Relaxed structures from a DFT study of C on O's site next to F on O's site in In2O3 (Ia-3)

They can include metastable forms and reference structures, such as a clean host or a free molecule. Learned potentials proposed many of the starting structures, and made any amorphous part.

A periodic cell (CFIn64O94, charge -1), relaxed in DD-r2SCAN (23.2% exact exchange):
160
Lattice="-10.079 0 10.079 -10.079 0 -10.079 0 -10.079 -10.079" pbc="T T T"
O -8.902 -8.983 -16.68
O -11.639 -8.896 -16.227
In -10.081 -7.568 -15.464
In -7.556 -9.728 -15.118
O -13.582 -8.886 -14.05
O -8.946 -8.506 -13.96
O -11.171 -6.564 -13.966
O -6.225 -8.97 -13.563
In -14.772 -10.064 -12.602
In -9.73 -10.067 -12.632
In -4.71 -10.073 -12.592
In -7.556 -7.555 -12.598
In -12.6 -7.533 -12.637
In -10.416 -5.038 -12.594
O -11.273 -8.939 -11.868
O -8.9 -6.166 -11.618
O -14.056 -8.482 -11.317
O -3.937 -8.517 -11.256
O -6.136 -6.586 -11.267
O -11.19 -3.457 -11.28
O -8.484 -8.916 -11.236
O -11.661 -6.183 -11.244
In -10.085 -7.59 -10.385
In -2.526 -9.741 -10.08
In -12.6 -9.627 -10.141
In -7.553 -5.372 -10.075
In -12.608 -4.702 -10.092
In -15.137 -7.566 -9.722
In -5.045 -7.562 -9.733
In -10.086 -2.519 -9.742
O -16.748 -8.892 -8.976
O -6.607 -8.896 -8.966
O -13.617 -6.186 -8.997
O -3.474 -6.229 -8.971
O -8.519 -3.822 -8.985
O -11.644 -1.19 -8.976
C -11.189 -8.627 -8.921
O -1.114 -8.53 -8.892
O -8.893 -6.533 -8.864
O -14.021 -3.459 -8.889
O -14.063 -8.955 -8.513
O -3.855 -8.979 -8.521
O -16.331 -6.152 -8.502
O -6.199 -6.15 -8.519
O -11.271 -3.937 -8.534
O -8.9 -1.107 -8.523
In -17.653 -7.572 -7.558
In -12.528 -7.573 -7.612
In -2.523 -7.568 -7.561
In -14.77 -5.056 -7.56
In -4.701 -5.05 -7.553
In -9.732 -5.042 -7.562
In -12.6 -2.528 -7.563
In -7.565 -2.519 -7.563
In -10.427 -0.007 -7.562
In -10.357 -9.982 -7.54
In -7.551 -7.551 -7.546
O -1.192 -6.154 -6.613
O -16.301 -3.945 -6.585
O -6.225 -3.928 -6.596
O -13.927 -1.11 -6.593
O -8.812 -8.974 -6.532
O -11.236 -6.087 -6.536
O -16.242 -8.516 -6.218
O -6.112 -8.522 -6.232
O -13.973 -6.618 -6.245
O -3.925 -6.597 -6.233
O -8.966 -3.48 -6.229
O -11.187 -1.566 -6.237
O -18.599 -6.234 -6.137
O -8.5 -6.229 -6.117
O -13.563 -3.853 -6.142
O -3.501 -3.873 -6.11
O -6.596 -1.186 -6.147
O -11.598 -8.851 -5.961
In -15.106 -2.527 -5.374
In -5.048 -2.51 -5.375
In -10.063 -7.537 -5.343
In -7.533 -9.738 -5.015
In -12.59 -5.387 -5.04
In -2.506 -5.389 -5.038
In -17.633 -4.705 -5.027
In -7.556 -4.695 -5.034
In -12.597 -0.344 -5.035
In -15.106 -7.557 -4.713
In -5.04 -7.552 -4.703
In -10.084 -2.534 -4.704
O -1.549 -3.83 -3.957
O -13.588 -8.89 -3.905
O -16.662 -6.225 -3.93
O -6.592 -6.224 -3.922
O -11.645 -3.852 -3.918
O -3.933 -1.549 -3.857
O -8.517 -1.191 -3.944
O -8.963 -8.515 -3.818
O -11.18 -6.589 -3.807
O -16.217 -3.481 -3.842
O -6.146 -3.477 -3.849
O -14.011 -1.557 -3.836
O -6.231 -8.968 -3.475
O -13.927 -6.135 -3.481
O -3.856 -6.127 -3.501
O -18.963 -3.933 -3.474
O -8.89 -3.935 -3.48
O -11.258 -1.138 -3.504
In -9.742 -10.076 -2.528
In -12.603 -7.561 -2.518
In -7.559 -7.558 -2.509
In -15.448 -5.033 -2.511
In -10.422 -5.046 -2.518
In -5.382 -5.038 -2.513
In -17.632 -2.52 -2.512
In -12.585 -2.504 -2.505
In -7.556 -2.515 -2.525
In -2.521 -2.515 -2.531
O -11.277 -8.984 -1.56
O -3.862 -3.915 -1.568
O -16.298 -1.104 -1.555
O -8.892 -6.142 -1.546
O -13.917 -3.911 -1.539
O -6.233 -1.109 -1.55
O -6.152 -6.596 -1.184
O -11.171 -3.499 -1.177
O -19.053 -1.554 -1.195
O -8.976 -1.574 -1.198
O -8.536 -8.891 -1.106
O -11.642 -6.235 -1.088
O -6.607 -3.852 -1.104
O -16.658 -3.843 -1.097
O -3.486 -1.184 -1.114
O -13.538 -1.146 -1.09
In -10.086 -7.567 -0.341
In -15.097 -2.498 -0.327
In -5.048 -2.514 -0.339
In -7.545 -5.409 0.004
In -12.592 -4.7 0.013
In -17.65 -0.345 -0.003
In -7.591 -0.339 0.009
In -9.98 -2.628 0.317
F -11.76 -1.484 0.932
O -8.476 -3.9 1.133
O -8.99 -6.609 1.192
O -13.992 -3.481 1.214
O -16.232 -1.566 1.188
O -6.166 -1.552 1.193
O -11.239 -3.943 1.574
O -8.935 -1.195 1.556
In -9.722 -5.065 2.535
In -7.548 -2.529 2.54
In -15.481 -0.003 2.521
In -5.381 -0.003 2.524
In -12.592 -2.598 2.601
O -13.911 -1.129 3.474
O -11.16 -1.537 3.768
O -8.969 -3.493 3.861
O -6.586 -1.198 3.946
In -12.597 -0.319 5.039
In -10.074 -2.507 5.364
O -8.516 -1.194 6.146
O -11.262 -1.111 6.571

A periodic cell (CFIn64O94, charge +3), relaxed in r2SCAN:
160
Lattice="-10.1569 0 10.1569 -10.1569 0 -10.1569 0 -10.1569 -10.1569" pbc="T T T"
O -8.958 -9.039 -16.804
O -11.721 -8.96 -16.343
In -10.152 -7.627 -15.572
In -7.624 -9.86 -15.295
O -13.682 -8.979 -14.111
O -8.996 -8.612 -14.015
O -11.272 -6.703 -13.993
O -6.167 -9.134 -13.794
In -7.339 -7.641 -12.958
In -12.707 -7.666 -12.67
In -10.597 -5.121 -12.673
O -8.934 -6.611 -11.814
O -11.423 -9.149 -11.637
O -14.174 -8.618 -11.358
O -3.965 -8.586 -11.382
O -6.208 -6.63 -11.383
O -8.392 -8.68 -11.329
O -11.275 -3.528 -11.348
O -11.762 -6.27 -11.219
C -9.19 -7.688 -11.126
In -12.849 -9.919 -10.209
In -2.531 -9.813 -10.153
In -7.524 -5.389 -10.058
In -12.741 -4.684 -10.146
In -15.261 -7.598 -9.822
In -10.837 -7.638 -9.784
In -5.04 -7.611 -9.841
In -10.167 -2.529 -9.803
O -16.792 -8.958 -9.06
O -13.707 -6.251 -9.059
O -6.694 -8.925 -9.035
O -1.118 -8.59 -8.957
O -3.482 -6.275 -9.031
O -8.578 -3.861 -9.049
O -11.732 -1.199 -9.04
O -8.985 -6.568 -8.887
O -14.14 -3.478 -8.95
O -13.984 -9.046 -8.591
O -3.904 -9.034 -8.598
O -16.453 -6.178 -8.582
O -6.195 -6.185 -8.596
O -11.361 -3.964 -8.579
O -8.952 -1.113 -8.581
In -5.425 -10.144 -7.605
In -17.779 -7.612 -7.627
In -12.701 -7.579 -7.621
In -2.531 -7.624 -7.612
In -7.515 -7.51 -7.586
In -14.911 -5.058 -7.63
In -4.687 -5.072 -7.591
In -9.81 -5.032 -7.581
In -12.703 -2.531 -7.613
In -7.603 -2.538 -7.621
In -10.5 -0.004 -7.618
F -8.903 -9.103 -6.728
O -11.337 -6.174 -6.607
O -1.205 -6.188 -6.623
O -16.443 -3.956 -6.645
O -6.275 -3.989 -6.648
O -14.058 -1.113 -6.649
O -11.593 -8.98 -6.269
O -16.336 -8.598 -6.32
O -3.972 -6.672 -6.265
O -14.072 -6.641 -6.315
O -9.02 -3.522 -6.26
O -11.276 -1.576 -6.282
O -6.253 -8.596 -6.242
O -18.753 -6.284 -6.181
O -13.68 -3.882 -6.195
O -3.504 -3.888 -6.168
O -6.629 -1.221 -6.208
O -8.582 -6.332 -6.146
In -10.177 -7.546 -5.353
In -15.246 -2.554 -5.422
In -5.077 -2.546 -5.415
In -2.552 -5.455 -5.06
In -12.697 -5.393 -5.065
In -17.78 -4.742 -5.088
In -7.609 -4.723 -5.05
In -12.721 -0.345 -5.1
In -7.527 -9.883 -4.96
In -15.121 -7.676 -4.834
In -5.075 -7.609 -4.707
In -10.169 -2.549 -4.746
O -16.669 -6.268 -4.099
O -13.573 -8.959 -3.995
O -9.022 -8.647 -3.973
O -6.646 -6.27 -3.954
O -11.721 -3.881 -3.955
O -8.619 -1.19 -3.963
O -1.587 -3.913 -3.945
O -16.387 -3.518 -3.875
O -6.198 -3.485 -3.867
O -14.145 -1.588 -3.891
O -3.947 -1.578 -3.883
O -11.261 -6.622 -3.839
O -6.272 -9.024 -3.467
O -14.013 -6.217 -3.528
O -3.873 -6.206 -3.474
O -8.957 -3.929 -3.484
O -11.403 -1.132 -3.538
O -19.125 -4.109 -3.411
In -15.538 -5.069 -2.575
In -12.722 -2.567 -2.564
In -14.922 -0.041 -2.555
In -9.919 0 -2.612
In -12.677 -7.602 -2.521
In -7.626 -7.597 -2.533
In -10.487 -5.053 -2.512
In -5.43 -5.062 -2.53
In -17.808 -2.582 -2.509
In -7.619 -2.488 -2.538
In -2.545 -2.546 -2.529
In -4.68 -0.024 -2.546
O -11.352 -9.038 -1.57
O -8.958 -6.192 -1.569
O -14.033 -3.988 -1.564
O -3.903 -3.939 -1.565
O -16.461 -1.15 -1.579
O -6.291 -1.048 -1.548
O -6.205 -6.613 -1.195
O -11.261 -3.461 -1.197
O -19.216 -1.576 -1.191
O -9.048 -1.37 -1.165
O -8.591 -8.96 -1.149
O -11.713 -6.255 -1.101
O -16.818 -3.923 -1.12
O -6.679 -3.83 -1.109
O -13.725 -1.273 -1.141
O -3.506 -1.198 -1.108
In -10.155 -7.614 -0.336
In -15.267 -2.576 -0.343
In -5.093 -2.52 -0.338
In -7.628 -5.396 0.003
In -12.683 -4.728 0.009
In -17.779 -0.342 -0.008
In -7.583 -0.359 0.065
In -10.153 -2.511 0.327
O -8.605 -3.841 1.118
O -11.737 -1.117 1.123
O -9.052 -6.624 1.202
O -14.118 -3.509 1.198
O -16.343 -1.571 1.189
O -6.208 -1.563 1.227
O -11.349 -3.912 1.572
O -8.976 -1.085 1.618
In -9.831 -5.075 2.547
In -15.569 -0.008 2.519
In -12.724 -2.563 2.552
In -7.624 -2.555 2.564
In -10.553 -0.145 2.598
O -14.018 -1.106 3.508
O -9.048 -3.517 3.918
O -11.282 -1.633 3.912
O -6.664 -1.191 3.971
In -12.674 -0.371 5.086
In -10.166 -2.605 5.474
O -8.598 -1.26 6.208
O -11.346 -1.146 6.653
In -9.824 -0.015 7.625

A periodic cell (CFIn64O94, charge +1), relaxed in r2SCAN:
160
Lattice="-10.1569 0 10.1569 -10.1569 0 -10.1569 0 -10.1569 -10.1569" pbc="T T T"
O -8.942 -9.041 -16.808
O -11.691 -8.955 -16.348
In -10.141 -7.61 -15.573
In -7.621 -9.818 -15.228
O -13.648 -8.959 -14.115
O -9.036 -8.59 -14.042
O -11.267 -6.645 -14.03
O -6.272 -9.057 -13.652
In -4.754 -10.153 -12.662
In -9.818 -10.144 -12.683
In -12.692 -7.611 -12.692
In -7.617 -7.603 -12.707
In -10.496 -5.078 -12.687
O -11.365 -9.043 -11.724
O -8.959 -6.187 -11.716
O -14.142 -8.57 -11.36
O -3.928 -8.597 -11.361
O -6.177 -6.649 -11.365
O -11.273 -3.507 -11.351
O -8.592 -8.915 -11.301
O -11.725 -6.277 -11.264
In -10.172 -7.621 -10.495
In -12.745 -9.802 -10.185
In -2.487 -9.811 -10.162
In -7.609 -5.425 -10.172
In -12.689 -4.739 -10.154
In -15.258 -7.601 -9.817
In -5.005 -7.587 -9.839
In -10.142 -2.547 -9.821
O -16.83 -8.946 -9.055
O -11.697 -1.202 -9.05
O -6.434 -8.946 -9.043
O -11.355 -8.575 -8.975
O -1.05 -8.585 -8.969
O -9.024 -6.695 -8.955
O -13.696 -6.256 -9.043
O -3.489 -6.275 -9.024
O -8.588 -3.905 -9.037
O -14.112 -3.489 -8.979
O -14.062 -9.038 -8.578
O -3.77 -9.028 -8.579
O -16.453 -6.171 -8.583
O -6.263 -6.168 -8.609
O -11.346 -3.978 -8.586
O -8.943 -1.133 -8.594
In -7.535 -7.63 -7.67
In -17.779 -7.61 -7.618
In -12.727 -7.595 -7.629
In -2.479 -7.602 -7.617
In -9.807 -5.113 -7.634
In -4.743 -5.094 -7.59
In -14.928 -5.041 -7.632
In -7.619 -2.562 -7.619
In -12.661 -2.535 -7.625
In -10.472 -0.005 -7.618
In -5.285 -10.032 -7.503
O -8.504 -9.511 -7.056
O -16.482 -3.891 -6.673
O -11.373 -6.19 -6.645
O -1.179 -6.179 -6.635
O -6.295 -3.983 -6.617
O -13.94 -1.101 -6.649
O -16.355 -8.594 -6.274
O -3.928 -6.65 -6.27
O -14.133 -6.638 -6.283
O -9.044 -3.576 -6.262
O -11.217 -1.578 -6.274
O -11.615 -8.976 -6.204
O -6.153 -8.504 -6.238
O -8.595 -6.398 -6.208
O -18.732 -6.277 -6.201
O -13.674 -3.883 -6.224
O -3.548 -3.887 -6.163
O -6.68 -1.213 -6.19
In -10.209 -7.56 -5.391
In -15.183 -2.552 -5.411
In -5.112 -2.535 -5.394
In -7.524 -9.837 -5.063
In -12.727 -5.408 -5.078
In -2.53 -5.42 -5.071
In -17.776 -4.739 -5.072
In -7.636 -4.748 -5.062
In -12.648 -0.336 -5.069
In -15.238 -7.627 -4.739
In -5.043 -7.585 -4.703
In -10.138 -2.546 -4.721
O -13.656 -8.956 -3.982
O -9.013 -8.611 -4.023
O -16.804 -6.285 -3.974
O -6.653 -6.257 -3.96
O -11.735 -3.881 -3.981
O -11.289 -6.634 -3.866
O -1.578 -3.884 -3.947
O -16.34 -3.521 -3.889
O -14.096 -1.563 -3.883
O -3.993 -1.562 -3.851
O -8.569 -1.195 -3.901
O -6.223 -3.484 -3.835
O -6.262 -9.009 -3.487
O -14.042 -6.199 -3.512
O -3.879 -6.18 -3.493
O -19.115 -3.96 -3.492
O -8.961 -3.949 -3.476
O -11.336 -1.126 -3.497
In -7.613 -7.596 -2.551
In -12.71 -2.54 -2.552
In -12.698 -7.623 -2.542
In -15.583 -5.079 -2.545
In -10.514 -5.077 -2.543
In -5.431 -5.065 -2.533
In -17.773 -2.543 -2.548
In -7.632 -2.51 -2.463
In -2.529 -2.536 -2.543
In -14.89 0 -2.548
O -11.327 -9.035 -1.596
O -8.957 -6.179 -1.581
O -14.049 -3.962 -1.575
O -3.866 -3.971 -1.589
O -16.44 -1.113 -1.585
O -6.299 -1.078 -1.394
O -8.577 -8.952 -1.176
O -6.212 -6.61 -1.191
O -11.309 -3.536 -1.229
O -19.2 -1.56 -1.212
O -11.732 -6.284 -1.117
O -16.811 -3.877 -1.122
O -6.637 -3.845 -1.069
O -9.085 -1.543 -1.099
O -13.687 -1.197 -1.131
O -3.488 -1.189 -1.121
In -10.138 -7.604 -0.36
In -5.016 -2.552 -0.394
In -15.249 -2.539 -0.349
In -7.634 -5.368 0.024
In -12.73 -4.751 -0.015
In -17.778 -0.342 -0.017
In -7.698 -0.207 0.1
In -10.243 -2.599 0.303
O -11.808 -1.278 1.039
O -8.615 -3.747 1.14
O -9.039 -6.589 1.184
O -14.159 -3.535 1.199
O -16.358 -1.569 1.194
F -5.904 -1.585 1.33
O -11.388 -3.989 1.562
C -8.667 -0.526 2.07
In -9.816 -5.06 2.544
In -12.765 -2.585 2.545
In -10.7 -0.086 2.472
In -15.608 -0.002 2.537
In -7.734 -2.407 2.728
O -14.071 -1.109 3.516
O -9.1 -3.557 3.941
O -11.386 -1.626 3.901
O -6.438 -1.137 4.047
In -12.722 -0.355 5.088
In -10.189 -2.544 5.437
O -8.577 -1.205 6.162
O -11.355 -1.109 6.643
In -9.797 -0.001 7.584

A periodic cell (CFIn64O94, charge -1), relaxed in r2SCAN:
160
Lattice="-10.1569 0 10.1569 -10.1569 0 -10.1569 0 -10.1569 -10.1569" pbc="T T T"
O -8.972 -9.051 -16.81
O -11.73 -8.966 -16.354
In -10.158 -7.626 -15.584
In -7.614 -9.803 -15.235
O -13.685 -8.956 -14.156
O -9.015 -8.571 -14.067
O -11.258 -6.619 -14.073
O -6.272 -9.037 -13.667
In -4.745 -10.151 -12.69
In -14.887 -10.143 -12.7
In -9.805 -10.144 -12.73
In -12.698 -7.593 -12.734
In -7.614 -7.614 -12.695
In -10.498 -5.077 -12.691
O -11.361 -9.01 -11.948
O -8.97 -6.215 -11.708
O -14.163 -8.547 -11.404
O -6.185 -6.639 -11.353
O -11.279 -3.484 -11.365
O -8.551 -8.985 -11.322
O -3.966 -8.582 -11.343
O -11.751 -6.233 -11.33
In -10.163 -7.647 -10.467
In -2.545 -9.816 -10.158
In -12.697 -9.706 -10.219
In -7.612 -5.415 -10.153
In -12.707 -4.738 -10.17
In -15.255 -7.626 -9.798
In -5.083 -7.62 -9.808
In -10.164 -2.539 -9.816
O -13.719 -6.236 -9.065
O -8.584 -3.854 -9.051
O -16.875 -8.963 -9.044
O -6.659 -8.965 -9.034
C -11.275 -8.688 -8.988
O -1.124 -8.595 -8.963
O -3.5 -6.276 -9.038
O -14.128 -3.486 -8.96
O -11.735 -1.198 -9.044
O -8.964 -6.588 -8.933
O -14.164 -9.028 -8.582
O -3.886 -9.046 -8.587
O -16.455 -6.202 -8.567
O -6.247 -6.198 -8.584
O -11.357 -3.966 -8.598
O -8.969 -1.117 -8.588
In -12.627 -7.629 -7.669
In -10.442 -10.063 -7.599
In -17.789 -7.63 -7.617
In -7.608 -7.608 -7.603
In -2.542 -7.626 -7.62
In -14.884 -5.095 -7.619
In -9.806 -5.08 -7.619
In -4.736 -5.089 -7.611
In -12.698 -2.548 -7.622
In -7.623 -2.538 -7.622
In -10.508 -0.007 -7.621
O -1.199 -6.203 -6.665
O -8.885 -9.04 -6.586
O -11.322 -6.138 -6.589
O -16.426 -3.973 -6.638
O -6.272 -3.957 -6.648
O -14.036 -1.12 -6.646
O -16.368 -8.581 -6.266
O -6.162 -8.587 -6.278
O -14.08 -6.67 -6.293
O -3.953 -6.65 -6.28
O -9.033 -3.505 -6.275
O -11.275 -1.579 -6.284
O -18.741 -6.282 -6.185
O -8.565 -6.274 -6.166
O -13.667 -3.884 -6.192
O -3.528 -3.905 -6.157
O -6.647 -1.194 -6.196
O -11.688 -8.923 -6.017
In -10.141 -7.596 -5.385
In -15.224 -2.546 -5.417
In -5.086 -2.529 -5.418
In -7.593 -9.812 -5.055
In -12.687 -5.428 -5.079
In -2.525 -5.432 -5.077
In -17.769 -4.74 -5.066
In -7.614 -4.73 -5.073
In -12.695 -0.348 -5.075
In -15.223 -7.615 -4.748
In -5.078 -7.61 -4.738
In -10.162 -2.552 -4.739
O -16.793 -6.272 -3.959
O -6.645 -6.27 -3.951
O -1.563 -3.863 -3.985
O -8.582 -1.198 -3.973
O -13.69 -8.959 -3.935
O -9.031 -8.58 -3.851
O -11.736 -3.882 -3.947
O -16.345 -3.507 -3.873
O -6.195 -3.502 -3.88
O -14.119 -1.571 -3.868
O -3.962 -1.562 -3.888
O -11.269 -6.641 -3.84
O -6.278 -9.035 -3.502
O -14.036 -6.184 -3.507
O -3.887 -6.176 -3.527
O -19.111 -3.962 -3.5
O -8.96 -3.963 -3.505
O -11.345 -1.147 -3.529
In -2.54 -2.535 -2.55
In -9.816 -10.154 -2.548
In -12.701 -7.619 -2.537
In -7.618 -7.617 -2.529
In -15.569 -5.072 -2.53
In -10.503 -5.085 -2.537
In -5.424 -5.077 -2.533
In -17.769 -2.54 -2.532
In -12.683 -2.523 -2.525
In -7.615 -2.534 -2.544
O -11.363 -9.051 -1.573
O -8.963 -6.191 -1.56
O -14.027 -3.941 -1.552
O -3.893 -3.944 -1.582
O -16.423 -1.115 -1.568
O -6.28 -1.118 -1.563
O -6.2 -6.648 -1.193
O -11.26 -3.524 -1.185
O -19.199 -1.568 -1.203
O -9.044 -1.585 -1.206
O -8.6 -8.962 -1.116
O -11.733 -6.281 -1.099
O -16.789 -3.875 -1.107
O -6.659 -3.883 -1.114
O -13.643 -1.155 -1.101
O -3.512 -1.192 -1.124
In -10.164 -7.625 -0.345
In -15.215 -2.518 -0.33
In -5.087 -2.533 -0.343
In -7.604 -5.451 0.003
In -12.69 -4.735 0.013
In -17.787 -0.349 -0.003
In -7.649 -0.342 0.009
In -10.057 -2.649 0.319
F -11.85 -1.484 0.944
O -8.54 -3.93 1.144
O -9.058 -6.661 1.199
O -14.098 -3.506 1.222
O -16.359 -1.579 1.196
O -6.215 -1.565 1.2
O -11.324 -3.97 1.587
O -9.007 -1.203 1.569
In -15.599 -0.003 2.54
In -5.424 -0.003 2.543
In -9.796 -5.105 2.555
In -12.688 -2.62 2.622
In -7.607 -2.547 2.559
O -14.018 -1.139 3.499
O -11.248 -1.55 3.8
O -9.037 -3.519 3.892
O -6.639 -1.205 3.974
In -12.694 -0.323 5.078
In -10.152 -2.528 5.407
O -8.581 -1.201 6.195
O -11.348 -1.121 6.624
